Relaxed point defects in MgPSe3 (R-3)

Each is one defect in a periodic cell, named by the atoms that it adds and removes. Nearby atoms may have rearranged, and its site needn't be the most stable one. Unless it was free, the lattice is the bulk crystal's, which may come from another functional.

Se in place of one P atom (Mg10P9Se31, charge -3), loosely relaxed in r2SCAN+rVV10:
50
Lattice="0 -7.3828 -6.7447 9.5905 -5.5371 0 -3.1968 -9.2285 6.7447" pbc="T T T"
Se 7.486 -12.942 -5.072
Se 4.359 -10.987 -5.071
Se 1.118 -9.107 -5.026
P 3.236 -9.207 -4.454
Mg 3.103 -12.971 -3.459
Mg 0.049 -11.203 -3.438
Mg 6.424 -11.099 -3.328
Mg 0.013 -7.38 -3.301
Mg 6.383 -7.38 -3.277
Mg 3.199 -5.544 -3.333
P 6.376 -14.803 -2.333
P 0.022 -3.663 -2.277
P 3.221 -9.248 -2.243
Se 5.301 -16.619 -1.766
Se 2.101 -14.752 -1.723
Se 5.297 -12.975 -1.75
Se -1.046 -12.923 -1.686
Se 2.187 -11.082 -1.67
Se -1.105 -9.277 -1.723
Se 8.553 -7.379 -1.652
Se 2.142 -3.646 -1.731
Se 8.575 -11.044 -1.63
Se 5.34 -9.26 -1.62
Se 2.171 -7.414 -1.611
Se 5.314 -5.504 -1.585
Se -0.029 -7.356 1.189
Se 7.08 -12.997 1.55
Se 1.176 -9.515 1.497
Se 1.319 -5.153 1.483
Se -2.168 -11.077 1.614
Se 7.481 -9.218 1.589
Se 4.291 -7.371 1.572
Se 4.263 -18.459 1.72
Se 1.108 -16.598 1.731
Se -2.155 -14.763 1.686
Se 1.051 -12.97 1.727
Se 4.221 -11.126 1.729
Se 4.178 -14.808 1.751
P 6.393 -7.412 2.201
P 6.401 -18.436 2.256
P 3.164 -12.945 2.319
Mg 6.498 -11.163 3.342
Mg -0.018 -10.929 3.343
Mg 3.055 -9.166 3.311
Mg 6.492 -14.718 3.399
P -0.039 -7.406 4.178
P 3.182 -12.902 4.536
Se 5.292 -12.937 5.142
Se 2.117 -11.078 5.128
Se -1.067 -9.223 5.152

Se in place of one P atom (Mg10P9Se31, charge -5), relaxed in r2SCAN+rVV10:
50
Lattice="0 -7.3828 -6.7447 9.5905 -5.5371 0 -3.1968 -9.2285 6.7447" pbc="T T T"
Se 7.482 -12.898 -4.982
Se 4.267 -10.941 -4.862
Se 1.151 -9.167 -4.731
P 3.208 -9.234 -3.866
Mg 3.006 -12.955 -3.536
Mg 6.37 -11.055 -3.262
Mg 3.208 -5.558 -3.255
Mg 0.019 -11.172 -3.209
Mg 6.379 -7.409 -3.243
Mg 0.055 -7.349 -3.199
P 6.319 -14.765 -2.291
P 0.049 -3.624 -2.295
Se 2.024 -14.869 -1.922
Se 5.212 -16.603 -1.815
Se 5.198 -12.98 -1.722
Se 2.094 -11.393 -1.696
Se 8.638 -7.303 -1.704
Se 2.172 -3.536 -1.746
Se 8.588 -10.97 -1.626
Se -1.182 -9.211 -1.606
Se 5.611 -9.223 -1.609
Se 2.078 -7.118 -1.601
Se -1.169 -12.887 -1.46
P 3.208 -9.272 -1.513
Se 5.362 -5.488 -1.544
Se 0.064 -7.525 1.22
Se 1.268 -9.764 1.31
Se 7.186 -12.872 1.54
Se 4.291 -7.361 1.534
Se 1.04 -5.175 1.529
Se -2.156 -11.107 1.563
Se 4.28 -18.458 1.679
Se 4.203 -14.859 1.74
Se -2.146 -14.758 1.684
Se 1.086 -13.09 1.724
Se 4.31 -11.212 1.687
Se 7.538 -9.164 1.693
Se 1.036 -16.679 1.953
P 6.4 -18.449 2.232
P 6.382 -7.373 2.244
P 3.199 -12.992 2.309
Mg 3.038 -9.229 3.137
Mg 0.031 -10.96 3.231
Mg 6.503 -14.697 3.272
Mg 6.546 -11.107 3.408
P -0.138 -7.198 4.079
P 3.218 -12.919 4.526
Se -1.029 -9.162 4.91
Se 5.339 -12.935 5.098
Se 2.151 -11.075 5.066

Se in place of one P atom (Mg10P9Se31, charge -2, atomic moments summing to 0.6 μB), loosely relaxed in r2SCAN+rVV10:
50
Lattice="0 -7.3828 -6.7447 9.5905 -5.5371 0 -3.1968 -9.2285 6.7447" pbc="T T T"
Se 7.471 -12.928 -5.035
Se 4.318 -10.993 -5.037
Se 1.109 -9.122 -5.005
P 3.221 -9.201 -4.415
Mg 3.131 -12.949 -3.393
Mg 0.024 -11.149 -3.388
Mg 6.399 -11.088 -3.303
Mg -0.002 -7.373 -3.278
Mg 6.382 -7.377 -3.261
Mg 3.2 -5.538 -3.301
P 6.373 -14.785 -2.281
P 3.207 -9.244 -2.2
P 0.023 -3.665 -2.229
Se 5.305 -16.606 -1.706
Se 2.094 -14.769 -1.725
Se 5.302 -12.96 -1.685
Se -1.039 -12.939 -1.694
Se -1.103 -9.263 -1.672
Se 2.139 -3.659 -1.661
Se 2.161 -11.069 -1.627
Se 8.544 -11.03 -1.607
Se 5.324 -9.248 -1.588
Se 2.16 -7.403 -1.588
Se 8.555 -7.381 -1.617
Se 5.324 -5.504 -1.567
Se -0.022 -7.396 1.287
Se 7.128 -12.952 1.616
Se 1.183 -9.527 1.578
Se 7.466 -9.203 1.637
Se 4.286 -7.36 1.632
Se 1.257 -5.226 1.594
Se 4.261 -18.457 1.75
Se -2.155 -14.761 1.722
Se 4.19 -14.808 1.748
Se 1.061 -12.979 1.736
Se -2.159 -11.107 1.657
Se 4.236 -11.14 1.722
Se 1.084 -16.596 1.75
P 6.389 -7.394 2.249
P 6.391 -18.45 2.301
P 3.174 -12.952 2.337
Mg 3.109 -9.197 3.347
Mg 6.454 -14.738 3.398
Mg 6.461 -11.123 3.39
Mg -0.007 -10.994 3.384
P -0.007 -7.374 4.177
P 3.195 -12.907 4.555
Se -1.046 -9.188 5.066
Se 5.304 -12.942 5.155
Se 2.132 -11.086 5.152

Se in place of one P atom (Mg10P9Se31, charge -4, atomic moments summing to 0.7 μB), loosely relaxed in r2SCAN+rVV10:
50
Lattice="0 -7.3828 -6.7447 9.5905 -5.5371 0 -3.1968 -9.2285 6.7447" pbc="T T T"
Se 7.475 -12.891 -4.985
Se 4.246 -10.961 -4.836
Se 1.153 -9.183 -4.767
P 6.398 -14.749 -4.48
P 3.199 -9.234 -3.866
Mg 3.068 -12.963 -3.421
Mg 0.038 -11.163 -3.274
Mg 6.362 -11.043 -3.27
Mg 6.375 -7.404 -3.257
Mg 3.194 -5.55 -3.286
Mg 0.048 -7.355 -3.236
P 6.354 -14.774 -2.265
P 0.043 -3.623 -2.308
Se 5.288 -16.633 -1.763
Se 2.076 -14.883 -1.785
Se -1.117 -13.016 -1.698
Se 5.244 -12.987 -1.677
Se 2.048 -11.368 -1.662
Se 8.569 -10.965 -1.652
Se 8.626 -7.309 -1.704
Se 2.158 -3.564 -1.738
Se -1.134 -9.258 -1.63
Se 5.59 -9.215 -1.614
Se 2.055 -7.117 -1.626
Se 5.351 -5.488 -1.563
P 3.199 -9.257 -1.51
Se -0.014 -7.367 1.138
Se 7.144 -12.89 1.535
Se 1.23 -9.54 1.47
Se 1.135 -5.228 1.539
Se -2.146 -11.105 1.551
Se 4.298 -7.37 1.603
Se 4.276 -18.443 1.667
Se 4.189 -14.831 1.715
Se -2.15 -14.75 1.651
Se 1.064 -13.023 1.712
Se 4.239 -11.165 1.653
Se 7.521 -9.155 1.666
Se 1.028 -16.692 1.941
P 6.396 -18.449 2.216
P 3.178 -12.971 2.296
Mg 6.481 -14.725 3.283
Mg 6.47 -11.095 3.326
Mg 0.011 -10.986 3.265
Mg 3.112 -9.223 3.259
P -0.017 -7.384 4.099
P 3.206 -12.918 4.515
Se -1.045 -9.213 4.956
Se 5.331 -12.921 5.068
Se 2.143 -11.085 5.08

One Mg vacancy (Mg19P20Se60, charge -2), relaxed in r2SCAN+rVV10:
99
Lattice="-6.3937 11.0742 0 3.1968 -1.8457 13.4894 9.5905 9.2285 -6.7447" pbc="T T T"
Se 7.468 9.16 -5.129
Se 7.494 12.943 -5.063
Se 4.256 14.77 -5.072
Se 4.324 18.506 -5.133
P 6.4 7.418 -4.487
P 3.226 12.932 -4.48
Mg 3.252 9.23 -3.361
Mg 6.552 10.997 -3.39
Mg 6.425 14.778 -3.355
Mg 3.214 16.782 -3.397
Mg 0.031 14.806 -3.344
P 6.43 7.359 -2.258
P 3.226 12.933 -2.265
Se 2.156 3.676 -1.678
Se 5.285 5.547 -1.687
Se 2.104 7.366 -1.66
Se -1.04 9.221 -1.667
Se 5.364 9.203 -1.676
Se 2.147 11.102 -1.679
Se -1.081 12.904 -1.669
Se 5.335 12.868 -1.678
Se 2.198 14.779 -1.678
Se 5.341 16.642 -1.686
Se 8.47 7.357 -1.602
Se 8.553 11.126 -1.603
Se 1.007 1.876 1.61
Se 7.443 12.938 1.646
Se 4.273 3.672 1.668
Se 1.079 5.54 1.682
Se 7.463 5.494 1.662
Se -2.122 7.388 1.659
Se 4.256 7.397 1.66
Se 10.632 7.389 1.669
Se 7.486 9.246 1.662
Se 1.112 9.262 1.651
Se -2.125 11.045 1.679
Se 4.287 11.051 1.666
Se 1.043 12.925 1.669
Se 4.291 14.787 1.663
P 0.031 3.672 2.261
P -3.22 9.212 2.251
P 3.21 9.229 2.262
P 9.594 9.228 2.263
P -0.017 14.754 2.266
P 6.4 14.765 2.264
Mg -0.009 7.372 3.345
Mg 6.393 7.371 3.347
Mg 3.191 12.92 3.348
Mg 3.04 1.751 3.35
Mg 3.173 5.501 3.381
Mg -0.034 11.062 3.398
Mg 6.406 11.077 3.382
Mg 3.19 16.608 3.389
P -0.025 3.672 4.491
P 6.378 3.672 4.481
P 3.209 9.231 4.478
P 9.59 9.225 4.478
P -3.182 9.255 4.481
P 6.399 14.767 4.478
Se 2.11 3.668 5.067
Se 5.357 5.524 5.075
Se -1.013 5.56 5.075
Se 2.155 7.416 5.086
Se 8.516 7.408 5.074
Se -1.04 9.193 5.056
Se 5.324 9.221 5.074
Se -4.199 11.024 5.144
Se 2.179 11.072 5.08
Se 8.557 11.067 5.078
Se -1.102 12.946 5.079
Se 5.332 12.945 5.071
Se 2.105 14.753 5.072
Se 5.358 16.598 5.085
Se 1.081 1.817 8.412
Se 4.226 3.702 8.407
Se 7.454 5.528 8.425
Se 1.089 5.555 8.409
Se -2.127 7.362 8.414
Se 4.271 7.361 8.411
Se 1.047 9.233 8.412
Se 7.473 9.252 8.42
Se -2.104 11.077 8.399
Se 4.299 11.101 8.421
Se 1.076 12.882 8.393
Se 4.231 14.782 8.418
P 3.202 5.544 9.01
P 0.007 11.073 9.003
Mg 3.204 1.84 10.134
Mg 0.001 3.69 10.089
Mg 6.414 3.698 10.09
Mg 0.006 7.388 10.137
Mg -3.197 9.231 10.103
Mg 3.223 9.244 10.1
P 3.2 5.54 11.225
P 0.008 11.074 11.217
Se 2.108 -0.018 11.83
Se 2.122 3.72 11.819
Se -1.079 5.515 11.816
Se -1.068 9.258 11.823
